Relaxed crystal structures

Li3TaO4 (C2/c), relaxed in r2SCAN:
{"group": "C2/c", "cell": {"a": 10.327, "b": 5.966, "c": 5.13, "beta": 110.09}, "sites": [["Ta", "4e", 0, 0.1585, 0.25], ["Li", "4e", 0, 0.6247, 0.25], ["Li", "8f", 0.2456, 0.3864, 0.2294], ["O", "8f", 0.1132, 0.1112, 0.0078], ["O", "8f", 0.1205, 0.3667, 0.4833]]}

Li3MgTaO5 (P-1), relaxed in r2SCAN:
{"group": "P-1", "cell": {"a": 5.297, "b": 7.685, "c": 5.138, "alpha": 104.51, "beta": 102.47, "gamma": 105.06}, "sites": [["Ta", "2i", 0.2195, 0.2118, 0.1004], ["Li", "2i", 0.3833, 0.3879, 0.7078], ["Mg", "2i", 0.8046, 0.2992, 0.414], ["Li", "2i", 0.6168, 0.1119, 0.7702], ["Li", "1c", 0, 0.5, 0], ["Li", "1b", 0, 0, 0.5], ["O", "2i", 0.5633, 0.333, 0.0563], ["O", "2i", 0.1709, 0.4329, 0.3429], ["O", "2i", 0.4181, 0.1606, 0.4288], ["O", "2i", 0.0095, 0.2505, 0.7625], ["O", "2i", 0.8417, 0.0567, 0.1459]]}
